Relaxed structures: amorphous C59H23B18 at 2.281 g/cm³

A learned potential made each cell by melting and quenching, and DFT then relaxed it at 0 K.

A cell of the glass, at a fixed density (B21C69H27), relaxed in r2SCAN+rVV10:
117
Lattice="9.2381 0 0 0 9.2381 0 0 0 9.2381" pbc="T T T"
C 1.896 2.05 0.209
B 8.049 8.226 0.153
C 4.588 4.386 0.259
H 8.078 4.383 0.251
C 1.712 4.565 0.332
C 0.699 5.525 0.304
C 0.788 1.025 0.358
C 4.711 6.78 0.374
H 6.57 1.83 0.813
B 3.101 4.932 0.988
B 7.431 6.992 0.983
H 6.719 3.541 1.061
C 0.779 6.701 1.099
C 2.102 7.468 1.13
C 3.381 6.494 1.198
C 5.92 7.3 1.245
C 7.972 0.041 1.265
C 9.047 1.027 1.291
C 4.08 1.69 1.282
B 4.272 0.095 1.378
C 2.687 2.052 1.495
C 6.467 2.607 1.566
C 8.784 6.957 1.762
C 5.691 8.616 1.862
B 4.474 4.279 1.976
H 3.153 4.303 2.128
H 8.139 4.793 2.142
C 6.942 0.086 2.189
B 4.978 2.678 2.204
B 8.9 2.164 2.281
H 3.415 9.143 2.3
B 2.74 8.068 2.523
H 0.834 3.905 2.566
C 7.43 2.408 2.692
C 3.771 6.788 2.673
C 2.219 2.366 2.76
B 5.299 7.276 2.802
C 0.833 2.885 2.989
C 7.644 4.767 3.104
B 4.763 5.53 3.089
H 0.653 0.393 3.222
C 7.221 1.002 3.348
B 8.475 7.145 3.294
H 4.534 0.985 3.485
C 7.173 3.576 3.545
H 1.283 5.75 3.504
H 8.215 0.694 3.667
C 4.557 2.064 3.668
C 6.067 6.456 3.782
C 3.114 2.334 3.879
C 7.537 5.998 3.886
C 2.176 8.4 3.936
B 3.298 6 4.022
C 0.86 9.075 4.13
C 1.882 5.343 4.34
H 5.62 0.143 4.419
C 9.03 8.025 4.408
C 0.434 3.017 4.456
C 6.401 0.907 4.62
H 8.65 2.764 4.667
C 6.379 3.492 4.694
H 0.4 7.148 4.744
B 5.175 5.705 4.786
C 5.566 2.228 4.881
C 2.629 7.58 4.882
H 0.872 0.542 4.954
B 0.997 4.348 5.123
C 2.616 2.314 5.175
C 7.628 5.587 5.383
C 1.277 2.468 5.495
C 6.385 4.635 5.564
B 2.336 6.346 5.56
C 8.175 8.286 5.631
H 4.754 6.358 5.681
B 6.99 0.016 5.781
H 3.317 2.016 5.934
B 8.816 4.92 6.14
H 4.298 0.109 6.277
H 7.646 2.522 6.25
B 7.549 6.879 6.342
B 5.128 2.152 6.37
H 1.911 0.251 6.577
H 3.336 4.774 6.651
H 0.551 7.372 6.743
B 8.333 1.731 6.813
C 0.638 2.016 6.821
B 1.188 4.678 6.812
C 5.889 4.48 6.933
C 2.536 5.498 6.86
C 8.809 7.828 6.884
C 4.813 0.78 6.985
C 6.206 0.039 7.147
C 5.272 3.315 7.346
C 6.404 6.844 7.342
C 1.54 0.884 7.39
H 2.854 2.555 7.571
C 8.991 4.499 7.572
C 7.659 0.669 7.739
C 0.66 3.316 7.738
C 5.877 5.605 7.775
H 2.805 6.018 7.773
C 5.797 8.023 7.813
C 2.646 1.631 8.094
C 8.72 8.711 8.103
H 2.195 7.544 8.205
C 3.987 0.913 8.255
C 0.936 0.042 8.513
H 7.389 1.264 8.627
C 4.779 3.221 8.682
H 8.01 5.999 8.741
C 4.7 7.911 8.674
C 8.646 5.112 8.897
C 1.36 3.34 8.977
C 5.115 5.54 8.953
C 2.189 8.276 9.017
C 3.718 8.902 9.062
C 4.433 1.975 9.154

A cell of the glass, at a fixed density (B21C69H27), relaxed in r2SCAN+rVV10:
117
Lattice="9.2381 0 0 0 9.2381 0 0 0 9.2381" pbc="T T T"
C 8.689 2.482 0.012
C 8.895 8.704 0.009
C 4.454 0.802 0.074
C 8.611 4.039 0.115
C 8.962 7.274 0.122
B 5.835 7.762 0.118
C 5.222 2.076 0.176
C 3.466 7.02 0.242
C 2.419 2.723 0.283
H 6.061 5.715 0.401
C 7.661 9.173 0.53
H 6.217 1.801 0.618
C 3.358 3.77 0.678
C 3.181 0.501 0.762
B 7.684 1.5 0.751
C 8.128 6.881 1.148
C 4.665 3.096 1.167
C 2.328 1.66 1.34
C 1.009 0.979 1.383
H 5.423 3.865 1.374
B 9.213 2.115 1.503
C 8.411 4.407 1.538
C 3.561 6.673 1.57
H 3.434 9.113 1.635
C 5.943 7.771 1.662
C 7.423 8.084 1.709
H 1.429 6.933 1.767
B 2.496 3.944 2.034
C 8.265 5.7 1.964
H 5.419 8.71 1.957
H 1.079 0.151 2.081
C 7.775 1.918 2.286
B 4.922 6.807 2.346
C 4.259 2.357 2.425
C 8.785 3.266 2.404
C 2.253 6.526 2.365
C 2.789 2.498 2.629
C 1.884 5.12 2.825
C 8.244 8.465 2.909
B 8.502 0.705 3.15
C 5.038 1.524 3.131
B 6.539 1.956 3.184
H 2.771 8.544 3.323
C 8.683 6.029 3.367
H 2.738 4.932 3.532
C 8.991 7.482 3.54
B 2.369 7.469 3.686
C 0.017 3.576 3.784
C 0.616 5.035 3.776
C 5.025 6.321 3.852
C 0.348 1.059 4.116
C 2.386 2.487 4.1
B 6.555 4.275 4.15
C 5.186 4.853 4.104
H 3.972 9.13 4.073
H 6.624 7.753 4.208
C 4.417 0.839 4.358
C 0.878 2.43 4.409
C 6.756 2.737 4.443
H 2.573 3.524 4.359
C 0.839 7.858 4.476
B 7.523 5.791 4.607
C 3.705 6.773 4.577
B 8.009 3.555 4.721
C 6.252 6.847 4.696
C 0.85 0.046 4.878
C 3.396 1.792 5.043
C 4.334 4.277 4.997
B 0.722 5.408 5.322
B 3.285 5.361 5.338
C 5.504 0.724 5.363
H 0.796 7.259 5.405
H 7.865 1.195 5.544
H 0.819 2.609 5.505
C 5.883 2.21 5.569
C 4.465 2.9 5.634
C 4.155 7.36 5.754
C 8.532 5.598 5.944
C 5.592 7.406 6.044
C 5.998 8.907 6.046
C 8.057 4.202 6.099
C 2.021 5.189 6.148
C 1.313 0.445 6.228
C 2.697 1.185 6.308
H 1.934 4.138 6.462
H 3.467 7.794 6.47
C 7.793 1.184 6.639
H 7.917 8.274 6.625
H 3.436 0.473 6.705
H 8.382 6.273 6.793
H 1.427 8.753 6.799
C 6.676 2.292 6.899
C 7.197 9.06 6.913
B 0.073 1.218 7.006
C 4.195 3.041 7.137
C 7.32 3.649 7.089
H 2.037 5.752 7.074
B 2.815 2.374 7.32
H 4.134 4.095 7.416
H 0.597 4.465 7.714
H 2.367 7.324 7.73
B 5.711 6.871 7.764
B 5.415 2.388 7.893
C 1.744 2.582 8.349
B 7.278 4.509 8.297
C 0.483 1.791 8.362
H 5.259 4.844 8.394
B 6.661 8.78 8.375
C 6.138 5.474 8.572
C 4.539 7.569 8.613
C 5.004 9.01 8.61
C 0.368 4.873 8.689
C 2.17 7.279 8.812
B 0.851 6.365 8.97
C 0.781 0.399 9.11
H 3.451 4.585 9.214
B 2.11 8.864 9.155

A cell of the glass, at a fixed density (B21C69H27), relaxed in r2SCAN+rVV10:
117
Lattice="9.2381 0 0 0 9.2381 0 0 0 9.2381" pbc="T T T"
C 8.007 1.734 0.006
C 6.969 6.452 0.037
B 8.11 4.066 0.072
C 5.587 1.31 0.153
C 3.254 0.299 0.341
H 0.722 1.162 0.441
B 4.343 7.232 0.523
C 7.172 5.102 0.596
C 1.416 6.202 0.607
H 6.097 8.365 0.729
C 6.036 7.284 0.939
C 7.931 2.795 0.966
H 2.086 2.037 1.19
C 5.387 2.304 1.186
C 1.889 7.624 1.232
C 3.309 8.227 1.227
C 3.004 1.468 1.347
H 8.424 9.039 1.285
H 1.019 5.54 1.371
C 8.483 7.925 1.391
C 4.113 2.46 1.622
H 8.792 2.722 1.641
C 6.406 4.511 1.582
C 6.642 3.045 1.719
H 2.816 4.858 1.999
H 4.779 0.09 2.123
B 7.133 7.791 2.071
B 0.683 7.931 2.115
H 8.896 4.58 2.192
B 5.263 6.699 2.2
C 5.569 5.234 2.492
C 3.876 8.815 2.47
C 2.984 0.81 2.83
C 3.758 3.139 2.887
C 2.92 4.377 2.965
B 1.465 0.547 3.154
B 6.845 2.437 3.151
C 8.892 4.978 3.195
C 4.485 7.612 3.237
H 0.579 5.546 3.33
H 6.33 5.458 3.284
H 8.077 5.686 3.303
C 6.79 8.422 3.33
C 0.354 1.596 3.426
B 4.558 4.405 3.372
C 8.074 1.452 3.566
C 0.978 8.253 3.612
C 3.591 1.941 3.828
C 5.547 8.404 3.88
C 7.745 0.042 4.093
B 3.125 5.365 4.1
C 0.611 2.843 4.163
C 3.562 6.885 4.18
C 8.892 3.92 4.264
C 6.081 2.874 4.437
B 2.159 7.427 4.406
C 8.996 8.581 4.587
B 7.698 2.736 4.735
C 5.377 4.176 4.683
B 0.993 0.235 4.808
C 4.943 1.791 4.782
H 6.862 6.717 4.928
B 5.431 0.191 5.027
B 2.837 2.209 5.202
H 9.131 4.442 5.184
C 6.94 0.364 5.279
H 3.019 4.95 5.283
H 3.159 0.051 5.426
C 1.295 2.5 5.382
C 8.772 7.47 5.5
B 4.046 6.08 5.648
C 7.719 6.642 5.576
C 5.386 5.005 5.767
C 1.966 7.574 5.929
C 2.163 9.114 5.85
H 4.757 9.069 5.925
C 4.158 2.232 6.055
C 8.087 2.326 6.216
C 7.437 0.984 6.426
C 0.38 2.273 6.434
H 4.4 3.252 6.361
C 7.753 5.587 6.526
C 0.595 7.389 6.504
C 6.522 4.794 6.846
C 3.035 6.766 6.757
H 6.254 7.706 6.785
H 4.329 1.613 6.933
H 2.216 4.748 6.989
B 7.533 3.537 7.061
H 0.342 8.274 7.118
C 2.053 0.498 7.237
C 8.873 5.25 7.24
H 2.701 1.368 7.267
C 0.686 6.226 7.444
C 6.011 8.527 7.442
C 6.863 0.438 7.545
B 0.703 1.164 7.478
C 2.132 5.71 7.505
B 3.525 7.828 7.808
B 0.701 2.901 8.031
C 8.817 4.011 7.996
H 1.861 3.099 8.213
C 4.848 8.55 8.167
H 4.388 4.068 8.293
B 6.182 5.426 8.286
C 2.435 8.884 8.406
H 8.082 8.118 8.521
C 4.763 5.03 8.657
C 6.862 1.174 8.757
C 0.118 1.451 8.819
C 0.435 6.816 8.824
C 4.6 0.447 9.002
C 2.455 5.491 9.004
B 1.405 8.016 9.076
H 2.379 4.422 9.216
C 3.872 5.881 9.21
C 8.302 7.3 9.215

A cell of the glass, at a fixed density (B21C69H27), relaxed in r2SCAN+rVV10:
117
Lattice="9.2381 0 0 0 9.2381 0 0 0 9.2381" pbc="T T T"
C 3.333 0.657 0.012
C 4.22 5.377 0.053
C 4.744 0.827 0.187
C 7.245 0.375 0.316
C 5.196 4.296 0.486
C 6.732 6.841 0.454
H 3.623 2.903 0.701
H 1.233 8.244 0.733
B 8.022 8.345 0.807
C 5.347 1.789 0.97
H 1.525 0.554 1.109
C 7.679 2.77 1.149
C 4.58 3.057 1.169
C 2.504 0.984 1.283
C 6.785 1.5 1.325
H 8.695 2.399 1.316
H 2.022 5.113 1.331
C 1.39 3.25 1.393
C 0.021 5.575 1.422
B 6.271 4.668 1.535
H 3.902 8.55 1.599
C 6.614 6.157 1.688
C 1.187 4.629 1.874
H 2.713 6.689 1.861
C 2.156 2.303 1.961
C 3.312 0.007 2.197
H 4.422 3.273 2.231
C 7.346 3.782 2.231
B 7.917 5.341 2.227
C 8.502 8.118 2.273
H 0.052 8.874 2.424
B 9.159 6.652 2.605
H 4.044 0.622 2.726
C 2.249 7.14 2.734
C 5.781 6.688 2.794
B 7.189 0.969 2.851
H 2.585 2.458 2.935
H 4.102 5.456 2.904
C 2.472 8.406 3.037
C 7.277 8.686 3.138
H 2.724 4.846 3.204
C 5.968 7.95 3.249
C 1.617 4.91 3.317
C 4.966 5.679 3.545
C 1.284 6.368 3.531
C 7.55 3.311 3.596
H 5.528 4.732 3.558
C 7.646 1.962 3.932
B 7.88 5.735 3.96
H 0.726 8.965 4.101
C 1.822 8.925 4.236
H 1.646 1.844 4.29
H 4.894 3.07 4.445
B 5.001 8.359 4.365
C 2.259 1.027 4.623
C 7.75 4.328 4.552
B 7.672 8.376 4.641
H 5.722 1.174 4.747
H 0.699 3.344 4.695
C 1.375 4.182 4.657
B 2.902 3.987 4.896
C 4.487 5.988 4.93
C 4.903 0.518 5.015
C 3.984 2.869 5.021
C 7.764 6.886 4.973
C 3.669 1.408 5.053
C 1.319 6.571 5.098
C 7.907 1.623 5.317
C 4.388 7.291 5.288
B 1.952 7.984 5.51
B 9.133 6.829 5.631
C 7.885 0.225 5.721
C 1.327 5.227 5.724
C 3.744 5.03 5.756
C 7.935 3.996 5.89
C 2.595 1.02 6.046
H 1.086 2.452 6.32
C 8.019 2.644 6.303
C 4.118 3.664 6.416
B 4.856 0.011 6.511
H 3.261 5.647 6.488
C 7.881 6.484 6.456
C 3.977 7.945 6.622
C 2.604 8.868 6.636
H 6.002 2.724 6.666
C 1.947 2.032 6.851
C 7.805 5.055 6.947
C 5.492 3.583 7.077
C 7.887 9.07 7.059
B 2.843 3.211 7.283
B 1.251 5.029 7.31
H 5.298 0.704 7.363
C 6.336 4.793 7.39
H 5.737 5.696 7.363
B 7.847 7.581 7.496
H 1.463 1.505 7.659
C 8.135 2.333 7.761
C 8.94 4.896 8.016
C 3.497 7.297 7.975
C 2.37 6.262 8.119
B 7.844 0.881 8.184
B 2.605 8.804 8.29
C 2.168 3.973 8.38
B 9.074 3.426 8.48
C 6.002 3.84 8.514
H 0.382 9.038 8.643
B 1.085 6.848 8.684
C 2.949 5.137 8.806
B 7.259 3.031 8.866
C 4.505 6.747 8.889
C 1.201 8.354 8.87
H 1.395 2.063 9.011
C 7.974 7.058 9.007
C 5.627 7.514 9.117
B 5.835 9.005 9.108
C 1.172 3.101 9.196
C 9.096 6.021 9.177

A cell of the glass, at a fixed density (B21C70H27), relaxed in r2SCAN+rVV10:
118
Lattice="9.2721 0 0 0 9.2721 0 0 0 9.2721" pbc="T T T"
C 6.618 6.983 0.013
B 6.317 1.209 0.302
H 1.417 5.1 0.342
H 7.396 3.551 0.735
H 5.257 9.021 0.666
C 8.045 4.434 0.751
B 4.694 5.324 0.935
C 8.383 1.316 1.172
B 3.87 2.404 1.233
C 8.789 7.391 1.255
C 5.612 0.487 1.406
C 0.056 3.93 1.419
C 1.153 4.983 1.418
C 7.333 6.819 1.412
B 0.099 2.39 1.575
H 4.661 7.874 1.576
B 0.673 6.464 1.726
C 7.341 5.324 1.825
C 2.73 3.16 1.939
C 4.397 1.121 1.996
C 2.501 4.533 1.98
C 5.849 4.897 1.971
C 3.691 8.075 1.963
C 7.968 0.363 2.106
H 5.857 3.82 2.135
C 3.512 5.641 2.111
C 3.295 0.14 2.181
C 2.95 6.97 2.233
C 6.617 9.105 2.27
B 1.673 2.069 2.492
C 2.031 0.543 2.564
B 8.941 8.561 2.642
C 1.612 7.244 2.673
C 6.718 7.615 2.686
C 8.902 3.642 2.871
C 5 5.571 3.046
C 8.041 4.801 3.149
C 1.172 8.673 3.096
C 4.767 1.964 3.158
B 7.073 1.063 3.413
C 0.361 2.541 3.395
C 6.065 2.198 3.472
H 1.388 6.56 3.497
C 5.575 6.935 3.569
H 4.723 7.646 3.571
C 7.91 7.832 3.605
H 3.978 2.506 3.671
H 4.746 4.908 3.875
H 6.249 3.029 4.144
C 8.26 5.373 4.375
C 0.08 1.572 4.491
B 8.595 6.884 4.51
H 1.42 5.463 4.558
B 7.334 8.847 4.627
C 8.07 1.012 4.705
C 1.361 8.681 4.654
H 2.429 8.495 4.788
H 4.078 0.223 5.078
H 5.725 1.503 5.247
B 5.796 7.125 5.185
C 1.205 0.902 5.272
C 0.62 7.408 5.333
C 1.426 6.078 5.485
B 2.539 1.708 5.617
H 3.216 7.287 5.603
H 7.702 2.783 5.724
B 8.586 4.699 5.675
C 2.857 6.272 5.711
C 6.429 8.426 5.818
C 3.855 0.896 5.926
C 3.854 5.392 5.947
C 2.528 3.215 5.972
C 3.752 3.918 6.045
B 7.742 0.311 6.078
C 5.155 1.746 6.13
C 5.041 3.263 6.147
C 5.14 6.061 6.136
C 7.611 3.674 6.348
C 6.164 4.038 6.433
C 0.622 5.17 6.415
B 1.246 3.801 6.612
B 0.708 0.81 6.802
B 0.303 7.849 6.79
H 2.622 8.659 6.942
C 5.975 5.392 7.104
H 7.924 6.693 7.1
C 8.796 9.131 7.099
C 3.534 9.247 7.122
C 5.983 1.238 7.301
C 5.995 8.864 7.282
C 4.62 8.348 7.595
C 0.476 3.028 7.741
C 8.2 3.389 7.758
B 9.237 5.722 7.783
B 7.262 6.008 7.899
H 3.29 0.576 8
C 1.12 1.652 8
H 2.166 1.913 8.036
B 7.266 2.156 8.175
C 0.599 7.166 8.185
H 3.559 2.357 8.38
C 4.319 7.3 8.419
B 6.944 8.163 8.409
C 8.208 4.797 8.531
C 5.31 5.036 8.461
H 1.616 6.937 8.513
H 3.267 7.037 8.461
C 8.355 8.985 8.528
C 5.646 2.057 8.575
H 0.861 3.597 8.598
H 3.175 4.592 8.606
C 4.173 4.281 8.932
H 6.129 4.49 8.914
H 0.881 1.202 8.962
C 4.348 2.771 9.015
C 7.786 0.991 9.129
C 5.218 6.453 9.178
C 9.067 7.926 9.186

A cell of the glass, at a fixed density (B22C71H28), relaxed in r2SCAN+rVV10:
121
Lattice="9.3389 0 0 0 9.3389 0 0 0 9.3389" pbc="T T T"
B 6.177 2.048 0.087
C 6.436 3.688 0.135
C 3.148 5.484 0.14
C 1.752 6.181 0.129
B 8.147 7.53 0.124
C 0.774 3.932 0.225
C 0.571 5.278 0.225
C 5.451 6.21 0.331
C 0.007 8.477 0.271
C 7.75 4.121 0.403
C 8.864 3.112 0.498
B 8.698 0.513 0.633
B 8.405 5.512 0.615
C 4.064 6.474 0.597
C 2.021 3.205 0.681
B 3.155 4.246 1.207
B 6.342 7.234 1.213
C 1.817 7.136 1.354
B 3.369 7.574 1.387
C 7.804 6.795 1.472
C 6.409 0.82 1.623
C 1.419 2.23 1.626
C 0.653 8.077 1.647
C 3.414 0.83 1.747
C 5.687 8.747 1.713
C 4.104 8.876 1.747
C 1.982 1.012 1.834
C 7.857 0.634 1.983
C 0.022 2.704 1.963
H 6.949 3.649 2.027
B 5.68 1.958 2.257
C 8.824 7.409 2.44
H 0.174 3.671 2.475
H 5.642 5.349 2.52
C 4.164 1.757 2.608
C 2.384 6.641 2.63
B 1.12 9.301 2.567
C 3.787 4.172 2.665
C 8.503 1.782 2.832
C 6.273 3.295 2.82
H 5.95 8.506 2.775
C 5.274 4.471 3.053
B 4.119 0.337 3.193
B 2.797 5.292 3.241
B 8.065 8.808 3.166
H 2.409 2.695 3.256
C 3.482 2.844 3.354
H 7.476 5.495 3.371
H 1.949 8.859 3.511
C 0.117 0.827 3.582
B 7.469 2.766 3.66
C 9.03 6.836 3.732
B 2.187 7.628 3.826
H 5.264 4.749 4.109
H 0.924 1.331 4.152
C 8.181 5.741 4.166
H 6.723 0.51 4.409
H 4.104 6.968 4.38
C 1.936 5.107 4.534
H 5.732 2.087 4.586
C 4.103 9.109 4.563
B 8.947 4.414 4.655
H 5.73 6.821 4.728
C 0.747 7.292 4.719
C 7.385 9.034 4.708
B 8.85 0.088 4.799
C 3.468 7.783 4.768
C 3.718 2.709 4.896
C 1.024 4.076 4.949
C 7.793 3.424 5.075
H 3.808 3.753 5.251
C 5.013 1.94 5.389
C 1.469 6.231 5.354
C 4.789 0.437 5.524
C 2.484 2.157 5.53
C 7.391 5.791 5.511
C 1.274 2.78 5.565
C 0.536 8.551 5.584
H 1.521 9.032 5.644
C 6.847 4.414 5.674
C 6.297 6.81 5.661
C 6.795 8.243 5.93
H 2.59 1.263 6.129
C 8.211 2.55 6.185
H 8.124 5.917 6.329
B 3.326 7.389 6.257
H 7.067 0.993 6.407
C 0.182 2.264 6.445
C 5.808 4.069 6.478
C 5.695 2.571 6.643
C 5.427 8.935 6.576
C 2.123 6.432 6.687
C 5.388 6.438 6.846
C 7.085 1.941 6.932
H 2.65 5.505 6.921
H 3.567 2.885 7.039
B 9.28 8.432 7.011
C 4.98 5.07 7.122
C 4.554 7.781 7.112
C 7.779 8.105 7.065
H 5.709 0.18 7.443
H 5.108 2.328 7.513
H 2.239 3.855 7.492
B 0.454 1.755 7.864
C 3.155 3.393 7.881
B 1.509 6.978 8.078
C 7.348 7.438 8.195
H 4.339 7.942 8.17
C 1.842 1.327 8.331
B 6.027 6.721 8.271
C 0.831 8.413 8.301
C 2.041 0.003 8.421
H 7.199 0.432 8.416
C 7.308 1.52 8.427
B 4.05 4.58 8.406
C 2.729 2.385 8.886
H 2.943 8.958 8.885
C 8.707 1.778 9.014
H 5.09 1.709 9.091
H 3.604 1.918 9.334
C 5.428 4.633 9.278
